Relaxed structures from a DFT study of these cases:
- dichlorobis(cyclopentadienyl)hafnium adsorbed on hydroxylated monoclinic ZrO2(-111), with 4.5 bridging OH per nm²
- the reaction HfCp2Cl2 → Hf(C5H5)2Cl* + Cl* (HfCp2Cl2 = dichlorobis(cyclopentadienyl)hafnium) on hydroxylated monoclinic ZrO2(-111), with 4.5 bridging OH per nm²
- the reaction O-H* + HfCp2Cl2 → O-Hf(C5H5)Cl2* + CpH (HfCp2Cl2 = dichlorobis(cyclopentadienyl)hafnium) on hydroxylated monoclinic ZrO2(-111), with 4.5 bridging OH per nm²
- the reaction O-H* + HfCp2Cl2 → O-Hf(C5H5)2Cl* + HCl (HfCp2Cl2 = dichlorobis(cyclopentadienyl)hafnium) on hydroxylated monoclinic ZrO2(-111), with 4.5 bridging OH per nm²

They can include metastable forms and reference structures, such as a clean host or a free molecule. Learned potentials proposed many of the starting structures, and made any amorphous part.

A slab (C10Cl2H22HfO78Zr36), relaxed in r2SCAN+rVV10 with the first 45 atoms held:
149
Lattice="11.9703 0 0 -4.9808 11.1149 0 0 0 32.5" pbc="T T F"
H 0.136 2.003 6.001
H 6.455 5.707 6.001
H 0.808 9.414 6
H 7.439 2.71 6.131
H 1.79 6.416 6.131
H -3.862 10.115 6.135
O -0.314 2.757 6.399
O 6.005 6.461 6.4
O 0.357 10.167 6.4
O 7.946 3.331 6.665
O 2.297 7.037 6.664
O -3.355 10.739 6.665
O 10.665 0.424 7.316
O 5.014 4.129 7.315
O -0.636 7.834 7.316
O 4.15 0.677 7.63
O 8.146 0.699 7.563
Zr 9.684 2.355 7.648
O -1.501 4.382 7.631
O 2.496 4.404 7.561
Zr 4.033 6.059 7.648
O -3.154 8.109 7.562
O 4.819 8.087 7.63
Zr -1.617 9.764 7.648
Zr 3.741 2.632 8.046
Zr -1.91 6.337 8.046
Zr 4.411 10.042 8.046
Zr 6.226 0.108 8.101
Zr 0.575 3.813 8.1
Zr 6.894 7.518 8.101
O 1.75 2.014 8.175
O 8.07 5.719 8.178
O 2.42 9.424 8.178
Zr 0.501 0.4 8.405
Zr 6.821 4.106 8.405
Zr 1.17 7.811 8.405
O 5.89 2.14 8.743
O 0.24 5.845 8.743
O 6.559 9.55 8.743
O -0.659 2.231 9.026
O 5.661 5.936 9.027
O 0.01 9.641 9.027
O 8.57 3.07 9.241
O 2.919 6.775 9.241
O -2.731 10.48 9.24
O 3.805 3.021 9.985
O -1.853 6.728 9.987
O 4.467 10.411 9.99
O 6.687 0.191 10.316
O 1.029 3.901 10.312
O 7.355 7.611 10.325
O 0.244 0.312 10.542
O 6.558 4.019 10.545
O 0.916 7.728 10.547
Zr 6.238 9.44 10.846
Zr 5.562 2.029 10.852
Zr -0.109 5.746 10.859
O 4.242 0.471 10.996
O -1.409 4.167 11.01
O 4.921 7.873 11.037
Zr -0.284 2.34 11.156
Zr 6.045 6.047 11.175
Zr 0.39 9.747 11.168
Zr 8.614 3.552 11.254
Zr 2.976 7.256 11.269
Zr -2.678 10.97 11.253
O 9.737 1.723 11.401
O 4.099 5.431 11.436
O -1.557 9.147 11.419
Zr 8.427 0.161 11.581
Zr 2.776 3.858 11.561
Zr -2.859 7.57 11.603
O 1.779 1.881 11.871
O 8.1 5.58 11.868
O 2.466 9.273 11.885
O 7.298 1.988 12.107
O 1.66 5.697 12.087
O -3.995 9.412 12.128
O 5.228 10.316 12.438
O 4.538 2.885 12.453
O -1.135 6.582 12.453
O -0.225 2.799 13.176
O 6.091 6.516 13.218
O 0.461 10.298 13.164
O 8.986 3.631 13.381
O -2.334 11.103 13.39
O 3.345 7.343 13.466
O 8.093 0.046 13.685
O 2.46 3.764 13.666
O -3.207 7.455 13.705
Zr 1.518 1.791 14.013
Zr 7.872 5.467 14.007
Zr 2.2 9.186 14.006
O 0.886 7.608 14.116
O 6.562 3.88 14.22
Zr 7.746 2.081 14.33
Zr 2.068 5.763 14.263
Zr -3.513 9.504 14.329
O 0.281 0.181 14.373
Zr 4.579 3.313 14.394
Zr -1.074 6.972 14.446
Zr 5.261 10.661 14.379
O 0.161 5.133 14.681
O -1.459 8.968 14.703
O 9.828 1.496 14.829
Zr -1.356 3.556 14.753
Zr 5.06 7.275 14.827
O 6.51 8.894 14.824
Zr -0.675 10.987 14.753
O 5.826 1.519 14.889
O 4.067 5.282 14.98
O 3.32 1.793 15.099
O -2.337 5.434 15.096
O 3.988 9.163 15.106
O 6.813 6.222 15.693
O 1.049 9.981 15.724
O 0.336 2.574 15.762
O 8.613 3.138 16.02
H 1.413 7.456 15.995
O -2.555 10.553 16.041
H 0.006 1.795 16.225
O 2.217 6.932 16.17
H 1.56 10.614 16.24
H 8.165 3.897 16.41
H 2.024 0.202 16.468
H 7.198 6.594 16.489
H 1.56 4.013 16.932
Cl -0.421 6.896 17.313
Cl 4.739 7.236 17.544
H 4.123 4.511 17.608
H 3.073 9.789 17.768
C 1.928 4.373 17.882
H 0.418 9.405 18
C 3.263 4.6 18.252
Hf 2.178 6.853 18.253
C 2.556 9.306 18.584
C 1.172 9.102 18.706
H 0.03 4.652 19.016
C 1.107 4.7 18.994
C 3.279 5.091 19.585
C 3.19 8.678 19.694
C 0.945 8.312 19.865
H 4.251 8.647 19.878
C 1.941 5.114 20.049
H 4.158 5.374 20.143
H -0.018 7.966 20.208
C 2.193 8.099 20.494
H 1.609 5.409 21.031
H 2.364 7.554 21.409

A slab (C10Cl2H22HfO78Zr36), relaxed in r2SCAN+rVV10 with the first 45 atoms held:
149
Lattice="11.9703 0 0 -4.9808 11.1149 0 0 0 32.5" pbc="T T F"
H 0.136 2.003 6.001
H 6.455 5.707 6.001
H 0.808 9.414 6
H 7.439 2.71 6.131
H 1.79 6.416 6.131
H -3.862 10.115 6.135
O -0.314 2.757 6.399
O 6.005 6.461 6.4
O 0.357 10.167 6.4
O 7.946 3.331 6.665
O 2.297 7.037 6.664
O -3.355 10.739 6.665
O 10.665 0.424 7.316
O 5.014 4.129 7.315
O -0.636 7.834 7.316
O 4.15 0.677 7.63
O 8.146 0.699 7.563
Zr 9.684 2.355 7.648
O -1.501 4.382 7.631
O 2.496 4.404 7.561
Zr 4.033 6.059 7.648
O -3.154 8.109 7.562
O 4.819 8.087 7.63
Zr -1.617 9.764 7.648
Zr 3.741 2.632 8.046
Zr -1.91 6.337 8.046
Zr 4.411 10.042 8.046
Zr 6.226 0.108 8.101
Zr 0.575 3.813 8.1
Zr 6.894 7.518 8.101
O 1.75 2.014 8.175
O 8.07 5.719 8.178
O 2.42 9.424 8.178
Zr 0.501 0.4 8.405
Zr 6.821 4.106 8.405
Zr 1.17 7.811 8.405
O 5.89 2.14 8.743
O 0.24 5.845 8.743
O 6.559 9.55 8.743
O -0.659 2.231 9.026
O 5.661 5.936 9.027
O 0.01 9.641 9.027
O 8.57 3.07 9.241
O 2.919 6.775 9.241
O -2.731 10.48 9.24
O 3.796 3.005 9.991
O -1.843 6.73 9.982
O 4.47 10.435 9.986
O 6.684 0.2 10.323
O 1.041 3.895 10.317
O 7.347 7.609 10.31
O 0.248 0.319 10.548
O 6.56 4.019 10.544
O 0.907 7.723 10.546
Zr 5.566 2.034 10.847
Zr -0.085 5.732 10.85
Zr 6.214 9.45 10.853
O 4.249 0.463 11.028
O -1.408 4.177 10.985
O 4.912 7.87 11.009
Zr -0.278 2.34 11.174
Zr 6.034 6.046 11.162
Zr 0.394 9.75 11.167
Zr 8.622 3.566 11.252
Zr 2.966 7.254 11.256
Zr -2.675 10.972 11.273
O 9.748 1.737 11.425
O 4.09 5.424 11.412
O -1.553 9.143 11.444
Zr 8.439 0.162 11.594
Zr 2.774 3.858 11.592
Zr -2.876 7.566 11.554
O 1.791 1.865 11.901
O 8.093 5.595 11.866
O 2.45 9.283 11.863
O 7.311 2 12.114
O 1.651 5.692 12.112
O -3.995 9.406 12.089
O 4.543 2.885 12.445
O -1.116 6.593 12.443
O 5.186 10.276 12.451
O -0.193 2.919 13.161
O 6.097 6.531 13.193
O 0.448 10.235 13.209
O 8.991 3.711 13.378
O 3.339 7.344 13.386
O -2.307 11.061 13.468
O 8.094 0.041 13.696
O 2.443 3.747 13.703
O -3.19 7.48 13.658
Zr 1.525 1.791 14.043
Zr 7.838 5.495 14.017
Zr 2.237 9.173 14.002
O 0.219 0.197 14.11
O 0.917 7.598 14.229
Zr 7.782 2.102 14.311
O 6.59 3.884 14.251
Zr 2.094 5.786 14.333
Zr -3.575 9.475 14.25
Zr 4.596 3.261 14.386
Zr -1.067 7.026 14.377
Zr 5.245 10.69 14.426
O 9.828 1.567 14.693
Zr -1.345 3.609 14.737
O 5.855 1.494 14.847
O 0.156 5.228 14.827
O 4.179 5.217 14.797
Zr 4.968 7.24 14.775
O 6.503 8.881 14.789
Zr -0.577 10.98 14.807
O -1.576 8.999 14.965
O 3.337 1.738 15.113
O -2.343 5.537 15.121
O 4 9.139 15.106
O 0.289 2.541 15.733
O 1.181 9.939 15.691
O 6.691 6.245 15.756
O 8.687 3.166 16.009
O 2.969 6.844 16.024
H -4.289 11.028 16.033
H -0.132 1.798 16.198
O -3.407 10.644 16.19
H 8.235 3.905 16.432
H 7.199 6.734 16.409
H 2.516 7.604 16.407
H 1.611 10.378 16.429
H -3.024 7.848 16.817
Cl 5.951 11.085 17.306
Cl -0.899 10.787 17.579
H 6.469 8.425 17.738
C -3.293 8.144 17.82
H 0.368 2.451 18.047
H 3.019 2.321 18.131
C 7.387 8.443 18.305
Hf -3.381 10.644 18.28
C 0.944 1.915 18.78
C 2.342 1.867 18.837
H -1.298 8.27 18.786
C -2.367 8.382 18.859
C 7.513 8.883 19.644
C 0.429 1.124 19.846
C 2.707 1.056 19.951
C -3.081 8.832 19.987
H 11.355 0.957 20.055
H 3.715 0.814 20.25
H 6.701 9.189 20.286
C 1.523 0.647 20.593
H -2.648 9.078 20.943
H 1.46 0.031 21.476

A slab (C10Cl2H22HfO78Zr36), relaxed in r2SCAN+rVV10 with the first 45 atoms held:
149
Lattice="11.9703 0 0 -4.9808 11.1149 0 0 0 32.5" pbc="T T F"
H 0.136 2.003 6.001
H 6.455 5.707 6.001
H 0.808 9.414 6
H 7.439 2.71 6.131
H 1.79 6.416 6.131
H -3.862 10.115 6.135
O -0.314 2.757 6.399
O 6.005 6.461 6.4
O 0.357 10.167 6.4
O 7.946 3.331 6.665
O 2.297 7.037 6.664
O -3.355 10.739 6.665
O 10.665 0.424 7.316
O 5.014 4.129 7.315
O -0.636 7.834 7.316
O 4.15 0.677 7.63
O 8.146 0.699 7.563
Zr 9.684 2.355 7.648
O -1.501 4.382 7.631
O 2.496 4.404 7.561
Zr 4.033 6.059 7.648
O -3.154 8.109 7.562
O 4.819 8.087 7.63
Zr -1.617 9.764 7.648
Zr 3.741 2.632 8.046
Zr -1.91 6.337 8.046
Zr 4.411 10.042 8.046
Zr 6.226 0.108 8.101
Zr 0.575 3.813 8.1
Zr 6.894 7.518 8.101
O 1.75 2.014 8.175
O 8.07 5.719 8.178
O 2.42 9.424 8.178
Zr 0.501 0.4 8.405
Zr 6.821 4.106 8.405
Zr 1.17 7.811 8.405
O 5.89 2.14 8.743
O 0.24 5.845 8.743
O 6.559 9.55 8.743
O -0.659 2.231 9.026
O 5.661 5.936 9.027
O 0.01 9.641 9.027
O 8.57 3.07 9.241
O 2.919 6.775 9.241
O -2.731 10.48 9.24
O 3.796 3.015 9.991
O -1.848 6.732 9.995
O 4.468 10.425 9.981
O 6.68 0.193 10.302
O 1.033 3.905 10.326
O 7.359 7.603 10.314
O 0.244 0.316 10.546
O 6.563 4.021 10.549
O 0.91 7.721 10.54
Zr 5.554 2.029 10.846
Zr 6.235 9.436 10.842
Zr -0.101 5.745 10.868
O 4.237 0.464 11.012
O -1.408 4.178 11.015
O 4.918 7.871 11.012
Zr 0.396 9.74 11.126
Zr -0.281 2.344 11.17
Zr 6.043 6.046 11.167
Zr 8.617 3.558 11.262
Zr 2.974 7.252 11.258
Zr -2.689 10.965 11.278
O 9.744 1.728 11.413
O 4.093 5.425 11.417
O -1.548 9.15 11.443
Zr 8.424 0.161 11.571
Zr 2.772 3.864 11.594
Zr -2.866 7.576 11.597
O 1.774 1.872 11.894
O 8.107 5.592 11.887
O 2.46 9.276 11.861
O 7.298 1.984 12.099
O 1.649 5.703 12.121
O -4.003 9.397 12.109
O 5.206 10.301 12.423
O 4.533 2.864 12.457
O -1.102 6.626 12.48
O 0.516 10.316 13.123
O -0.221 2.861 13.192
O 6.091 6.528 13.185
O 8.984 3.636 13.378
O 3.339 7.363 13.396
O -2.352 11.066 13.45
O 8.105 0.044 13.677
O 2.448 3.754 13.697
O -3.179 7.492 13.715
Zr 1.522 1.8 14.045
Zr 7.83 5.473 14.02
Zr 2.241 9.176 14.008
O 6.581 3.874 14.239
O 0.262 0.169 14.283
Zr 7.793 2.09 14.315
Zr 2.083 5.798 14.342
O 0.912 7.639 14.258
Zr 4.591 3.266 14.398
Zr -1.086 7.03 14.448
Zr -3.572 9.468 14.371
Zr 5.259 10.668 14.361
Zr -0.556 10.992 14.641
O 9.832 1.513 14.797
Zr -1.341 3.561 14.78
O 4.18 5.214 14.801
O 0.159 5.27 14.836
Zr 4.975 7.233 14.785
O 6.452 8.869 14.772
O 5.871 1.506 14.866
O -1.464 9.105 14.867
O -2.328 5.442 15.034
O 3.337 1.702 15.122
O 3.988 9.178 15.133
O 0.406 2.637 15.695
O 6.703 6.253 15.74
O 1.106 10 15.72
O 8.668 3.162 16.021
O 2.989 6.854 16.021
H 1.618 10.628 16.241
H 7.311 6.785 16.285
H 1.097 0.015 16.45
H 8.228 3.917 16.429
H 2.55 7.605 16.436
O -3.427 10.277 16.42
H 0.555 2.307 16.599
Cl -2.759 7.565 17.109
H -0.337 9.074 17.442
H 6.073 8.43 17.456
H 4.174 0.578 17.829
C -0.723 9.522 18.344
Cl 1.139 1.222 18.383
C 6.442 8.724 18.427
Hf -3.217 9.77 18.478
C -0.962 10.893 18.541
H 5.793 10.841 18.57
C 6.296 9.994 19.006
H 7.497 6.898 19.152
C 7.207 7.922 19.315
C -1.148 8.832 19.51
H -1.11 7.763 19.657
C -1.516 11.062 19.839
C 7.001 10.001 20.238
H 3.154 0.882 20.275
C 7.528 8.704 20.437
C -1.598 9.794 20.442
H 7.092 10.844 20.904
H 8.089 8.366 21.293
H -1.962 9.598 21.437

A slab (C10Cl2H22HfO78Zr36), relaxed in r2SCAN+rVV10 with the first 45 atoms held:
149
Lattice="11.9703 0 0 -4.9808 11.1149 0 0 0 32.5" pbc="T T F"
H 0.136 2.003 6.001
H 6.455 5.707 6.001
H 0.808 9.414 6
H 7.439 2.71 6.131
H 1.79 6.416 6.131
H -3.862 10.115 6.135
O -0.314 2.757 6.399
O 6.005 6.461 6.4
O 0.357 10.167 6.4
O 7.946 3.331 6.665
O 2.297 7.037 6.664
O -3.355 10.739 6.665
O 10.665 0.424 7.316
O 5.014 4.129 7.315
O -0.636 7.834 7.316
O 4.15 0.677 7.63
O 8.146 0.699 7.563
Zr 9.684 2.355 7.648
O -1.501 4.382 7.631
O 2.496 4.404 7.561
Zr 4.033 6.059 7.648
O -3.154 8.109 7.562
O 4.819 8.087 7.63
Zr -1.617 9.764 7.648
Zr 3.741 2.632 8.046
Zr -1.91 6.337 8.046
Zr 4.411 10.042 8.046
Zr 6.226 0.108 8.101
Zr 0.575 3.813 8.1
Zr 6.894 7.518 8.101
O 1.75 2.014 8.175
O 8.07 5.719 8.178
O 2.42 9.424 8.178
Zr 0.501 0.4 8.405
Zr 6.821 4.106 8.405
Zr 1.17 7.811 8.405
O 5.89 2.14 8.743
O 0.24 5.845 8.743
O 6.559 9.55 8.743
O -0.659 2.231 9.026
O 5.661 5.936 9.027
O 0.01 9.641 9.027
O 8.57 3.07 9.241
O 2.919 6.775 9.241
O -2.731 10.48 9.24
O 3.802 3.027 9.994
O -1.851 6.722 9.981
O 4.466 10.425 9.991
O 6.683 0.2 10.326
O 1.04 3.898 10.314
O 7.349 7.603 10.302
O 0.243 0.317 10.549
O 6.56 4.017 10.54
O 0.913 7.726 10.547
Zr -0.084 5.731 10.841
Zr 6.224 9.439 10.846
Zr 5.55 2.04 10.866
O 4.242 0.472 11.014
O -1.402 4.166 11.009
O 4.906 7.874 11.012
Zr 6.047 6.035 11.126
Zr -0.277 2.342 11.167
Zr 0.388 9.754 11.17
Zr 8.624 3.548 11.258
Zr 2.961 7.259 11.278
Zr -2.684 10.968 11.262
O 9.744 1.72 11.418
O 4.103 5.444 11.443
O -1.557 9.138 11.415
Zr 8.423 0.16 11.593
Zr 2.783 3.871 11.597
Zr -2.877 7.571 11.571
O 1.786 1.887 11.889
O 8.111 5.571 11.861
O 2.444 9.283 11.893
O 7.299 1.999 12.12
O 1.647 5.692 12.11
O -4.002 9.395 12.099
O -1.115 6.593 12.422
O 4.547 2.92 12.478
O 5.202 10.274 12.457
O 6.168 6.614 13.124
O -0.228 2.829 13.185
O 0.449 10.272 13.194
O 8.99 3.659 13.395
O 3.302 7.361 13.449
O -2.315 11.048 13.379
O 8.099 0.051 13.696
O 2.472 3.789 13.715
O -3.194 7.456 13.677
Zr 1.51 1.771 14.022
Zr 7.892 5.472 14.008
Zr 2.194 9.21 14.04
O 0.261 0.172 14.236
Zr 7.734 2.094 14.341
O 6.563 3.934 14.255
O 0.931 7.579 14.267
Zr -3.509 9.501 14.315
Zr 4.566 3.324 14.444
Zr 2.08 5.765 14.374
Zr -1.059 6.966 14.359
Zr 5.26 10.677 14.397
Zr 5.095 7.287 14.642
O 9.83 1.511 14.8
O 5.81 1.565 14.838
Zr -1.345 3.529 14.785
O 0.138 5.169 14.785
O -1.468 8.924 14.798
Zr -0.671 10.971 14.78
O 4.192 5.398 14.864
O 6.541 8.918 14.867
O 3.323 1.739 15.038
O -2.33 5.473 15.131
O 4.007 9.115 15.119
O 0.376 2.548 15.74
O 6.758 6.294 15.721
O 1.076 10.038 15.693
O 8.637 3.15 16.021
O -2.637 10.571 16.022
H 7.272 6.921 16.241
H 0.979 3.091 16.281
H 1.901 0.21 16.428
H 8.198 3.902 16.435
O 2.257 6.621 16.408
H 1.82 7.485 16.434
H 1.262 9.757 16.606
Cl 2.846 3.898 17.089
H -0.286 4.938 17.407
H 5.318 5.309 17.443
H 4.953 7.938 17.852
C 4.943 5.762 18.347
C 0.094 5.185 18.387
Cl 1.955 8.696 18.384
Hf 2.456 6.11 18.467
C 4.758 7.139 18.554
H -0.444 7.328 18.589
C 0.014 6.444 19.001
H 1.05 3.287 19.064
C 0.815 4.32 19.254
C 4.479 5.079 19.503
H 4.469 4.009 19.639
C 4.203 7.319 19.851
C 0.72 6.383 20.231
H 3.929 8.262 20.293
C 1.18 5.054 20.395
C 4.063 6.051 20.441
H 0.856 7.202 20.92
H 1.725 4.665 21.239
H 3.682 5.86 21.431

A slab (C10Cl2H22HfO78Zr36), relaxed in r2SCAN+rVV10 with the first 45 atoms held:
149
Lattice="11.9703 0 0 -4.9808 11.1149 0 0 0 32.5" pbc="T T F"
H 0.136 2.003 6.001
H 6.455 5.707 6.001
H 0.808 9.414 6
H 7.439 2.71 6.131
H 1.79 6.416 6.131
H -3.862 10.115 6.135
O -0.314 2.757 6.399
O 6.005 6.461 6.4
O 0.357 10.167 6.4
O 7.946 3.331 6.665
O 2.297 7.037 6.664
O -3.355 10.739 6.665
O 10.665 0.424 7.316
O 5.014 4.129 7.315
O -0.636 7.834 7.316
O 4.15 0.677 7.63
O 8.146 0.699 7.563
Zr 9.684 2.355 7.648
O -1.501 4.382 7.631
O 2.496 4.404 7.561
Zr 4.033 6.059 7.648
O -3.154 8.109 7.562
O 4.819 8.087 7.63
Zr -1.617 9.764 7.648
Zr 3.741 2.632 8.046
Zr -1.91 6.337 8.046
Zr 4.411 10.042 8.046
Zr 6.226 0.108 8.101
Zr 0.575 3.813 8.1
Zr 6.894 7.518 8.101
O 1.75 2.014 8.175
O 8.07 5.719 8.178
O 2.42 9.424 8.178
Zr 0.501 0.4 8.405
Zr 6.821 4.106 8.405
Zr 1.17 7.811 8.405
O 5.89 2.14 8.743
O 0.24 5.845 8.743
O 6.559 9.55 8.743
O -0.659 2.231 9.026
O 5.661 5.936 9.027
O 0.01 9.641 9.027
O 8.57 3.07 9.241
O 2.919 6.775 9.241
O -2.731 10.48 9.24
O 3.795 3.01 9.988
O -1.853 6.718 9.986
O 4.465 10.42 9.994
O 6.69 0.194 10.321
O 1.037 3.9 10.315
O 7.35 7.608 10.319
O 0.241 0.316 10.545
O 6.561 4.017 10.545
O 0.913 7.725 10.545
Zr 5.564 2.028 10.844
Zr -0.086 5.734 10.842
Zr 6.224 9.445 10.857
O 4.247 0.465 11.012
O -1.405 4.171 11.01
O 4.914 7.874 11.026
Zr -0.281 2.339 11.165
Zr 6.037 6.043 11.166
Zr 0.388 9.752 11.166
Zr 8.62 3.555 11.26
Zr 2.967 7.256 11.264
Zr -2.682 10.969 11.263
O 9.744 1.728 11.42
O 4.088 5.429 11.414
O -1.559 9.14 11.417
Zr 8.435 0.155 11.601
Zr 2.772 3.863 11.587
Zr -2.877 7.573 11.579
O 1.774 1.873 11.89
O 8.098 5.58 11.877
O 2.446 9.279 11.891
O 7.306 1.99 12.117
O 1.648 5.7 12.119
O -3.996 9.408 12.111
O 4.539 2.884 12.435
O -1.099 6.602 12.431
O 5.215 10.3 12.463
O -0.213 2.854 13.181
O 6.089 6.516 13.191
O 0.448 10.239 13.189
O 8.984 3.669 13.396
O 3.316 7.358 13.407
O -2.312 11.073 13.399
O 8.089 0.035 13.707
O 2.443 3.748 13.69
O -3.206 7.453 13.677
Zr 1.52 1.79 14.038
Zr 7.839 5.483 14.018
Zr 2.189 9.194 14.024
O 0.275 0.171 14.282
Zr 7.759 2.077 14.328
O 6.587 3.876 14.278
Zr 2.12 5.777 14.348
Zr -3.533 9.488 14.326
Zr 4.595 3.253 14.373
Zr -1.058 6.952 14.37
O 0.947 7.579 14.379
Zr 5.27 10.668 14.429
O 5.826 1.474 14.821
O 9.825 1.532 14.769
Zr -1.341 3.562 14.752
O 0.173 5.17 14.799
O 4.192 5.213 14.774
Zr 4.977 7.239 14.779
O -1.459 8.91 14.795
O 6.515 8.865 14.807
Zr -0.681 10.97 14.776
O 3.317 1.766 15.12
O -2.339 5.477 15.124
O 3.989 9.148 15.115
O 0.314 2.54 15.774
O 6.709 6.264 15.77
O 1.016 9.982 15.775
O 8.621 3.135 16.049
O -2.614 10.531 16.036
O 3.059 6.809 16.067
H -0.026 1.755 16.232
H 0.684 9.207 16.244
H 7.219 6.901 16.282
H 8.154 3.901 16.402
H 1.918 0.142 16.482
H 2.628 7.566 16.479
H 3.381 9.777 17.118
Cl 6.074 10.9 17.3
H 9.9 2.786 17.809
H 7.134 0.801 18.145
C 3.205 9.959 18.168
C 2.576 11.1 18.715
C 10.113 2.544 18.841
H 0.335 2.146 18.876
H 4.179 8.212 19.142
C 3.624 9.134 19.233
Hf 9.915 0.142 19.448
C -0.603 2.194 19.408
H 8.091 2.672 19.74
C 9.142 2.461 19.858
C 2.577 10.96 20.129
C 3.225 9.748 20.447
H 7.134 0.54 20.838
C -0.805 1.891 20.766
Cl 6.409 9.894 20.752
C 9.782 2.022 21.047
H 3.416 9.369 21.439
H -0.053 1.554 21.46
H 9.31 1.855 22.003

A slab (C10Cl2H22HfO78Zr36), relaxed in r2SCAN+rVV10 with the first 45 atoms held:
149
Lattice="11.9703 0 0 -4.9808 11.1149 0 0 0 32.5" pbc="T T F"
H 0.136 2.003 6.001
H 6.455 5.707 6.001
H 0.808 9.414 6
H 7.439 2.71 6.131
H 1.79 6.416 6.131
H -3.862 10.115 6.135
O -0.314 2.757 6.399
O 6.005 6.461 6.4
O 0.357 10.167 6.4
O 7.946 3.331 6.665
O 2.297 7.037 6.664
O -3.355 10.739 6.665
O 10.665 0.424 7.316
O 5.014 4.129 7.315
O -0.636 7.834 7.316
O 4.15 0.677 7.63
O 8.146 0.699 7.563
Zr 9.684 2.355 7.648
O -1.501 4.382 7.631
O 2.496 4.404 7.561
Zr 4.033 6.059 7.648
O -3.154 8.109 7.562
O 4.819 8.087 7.63
Zr -1.617 9.764 7.648
Zr 3.741 2.632 8.046
Zr -1.91 6.337 8.046
Zr 4.411 10.042 8.046
Zr 6.226 0.108 8.101
Zr 0.575 3.813 8.1
Zr 6.894 7.518 8.101
O 1.75 2.014 8.175
O 8.07 5.719 8.178
O 2.42 9.424 8.178
Zr 0.501 0.4 8.405
Zr 6.821 4.106 8.405
Zr 1.17 7.811 8.405
O 5.89 2.14 8.743
O 0.24 5.845 8.743
O 6.559 9.55 8.743
O -0.659 2.231 9.026
O 5.661 5.936 9.027
O 0.01 9.641 9.027
O 8.57 3.07 9.241
O 2.919 6.775 9.241
O -2.731 10.48 9.24
O 3.803 3.018 9.987
O -1.853 6.719 9.981
O 4.459 10.407 9.991
O 6.686 0.187 10.327
O 1.033 3.894 10.309
O 7.345 7.608 10.312
O 0.24 0.314 10.544
O 6.559 4.019 10.543
O 0.917 7.727 10.544
Zr -0.089 5.734 10.839
Zr 6.226 9.442 10.844
Zr 5.562 2.031 10.851
O 4.249 0.468 11.015
O -1.399 4.169 11.024
O 4.913 7.869 11.049
Zr -0.284 2.336 11.174
Zr 6.046 6.04 11.164
Zr 0.387 9.746 11.175
Zr 8.621 3.554 11.256
Zr 2.968 7.248 11.28
Zr -2.682 10.974 11.26
O 9.734 1.721 11.407
O 4.098 5.431 11.441
O -1.561 9.147 11.408
Zr 8.422 0.155 11.595
Zr 2.772 3.858 11.571
Zr -2.874 7.578 11.571
O 1.781 1.881 11.88
O 8.112 5.581 11.858
O 2.447 9.257 11.917
O 7.301 2 12.11
O 1.646 5.693 12.095
O -3.998 9.407 12.104
O 4.542 2.892 12.449
O -1.094 6.634 12.417
O 5.209 10.304 12.436
O -0.238 2.783 13.196
O 6.125 6.532 13.192
O 0.431 10.227 13.203
O 8.999 3.663 13.391
O -2.305 11.078 13.392
O 3.304 7.316 13.501
O 8.069 0.052 13.686
O 2.462 3.759 13.676
O -3.195 7.458 13.668
Zr 1.51 1.778 14.035
Zr 7.883 5.474 14.011
Zr 2.173 9.179 14.055
O 0.27 0.156 14.244
O 6.57 3.897 14.228
Zr 7.748 2.09 14.32
Zr 2.093 5.727 14.336
Zr -3.516 9.497 14.316
Zr 4.588 3.306 14.388
Zr -1.063 6.962 14.363
O 0.951 7.563 14.406
Zr 5.261 10.682 14.375
O 0.089 5.146 14.669
O 9.808 1.505 14.79
Zr -1.356 3.542 14.794
Zr 5.085 7.29 14.775
O -1.466 8.938 14.792
O 6.527 8.896 14.846
Zr -0.687 10.972 14.79
O 5.821 1.525 14.865
O 4.127 5.298 14.921
O 3.322 1.787 15.111
O -2.339 5.489 15.141
O 3.996 9.165 15.055
O 0.381 2.544 15.71
O 6.795 6.228 15.717
O 1.053 10.031 15.779
O 8.632 3.15 16.014
O -2.642 10.571 16.026
H 1.561 10.689 16.267
H 1.876 0.198 16.433
H 8.194 3.901 16.43
H 7.238 6.73 16.407
H 0.691 2.936 16.545
O 1.93 5.726 16.512
H 1.002 5.438 16.554
H 5.234 4.696 17.22
H 3.282 2.829 17.259
Cl 4.325 7.316 17.332
H 1.621 8.598 17.99
C 3.643 3.405 18.101
C 4.675 4.362 18.083
Cl 0.405 4.137 18.35
Hf 2.561 5.646 18.521
H -0.306 6.903 18.739
C 1.636 7.966 18.867
C 0.627 7.073 19.253
C 3.133 3.34 19.426
C 4.783 4.917 19.385
H 5.469 5.695 19.682
H 2.325 2.711 19.758
C 2.711 7.831 19.789
H 3.641 8.374 19.756
C 3.85 4.254 20.217
C 1.074 6.365 20.403
C 2.346 6.869 20.748
H 0.527 5.592 20.918
H 3.701 4.422 21.27
H 2.946 6.56 21.588
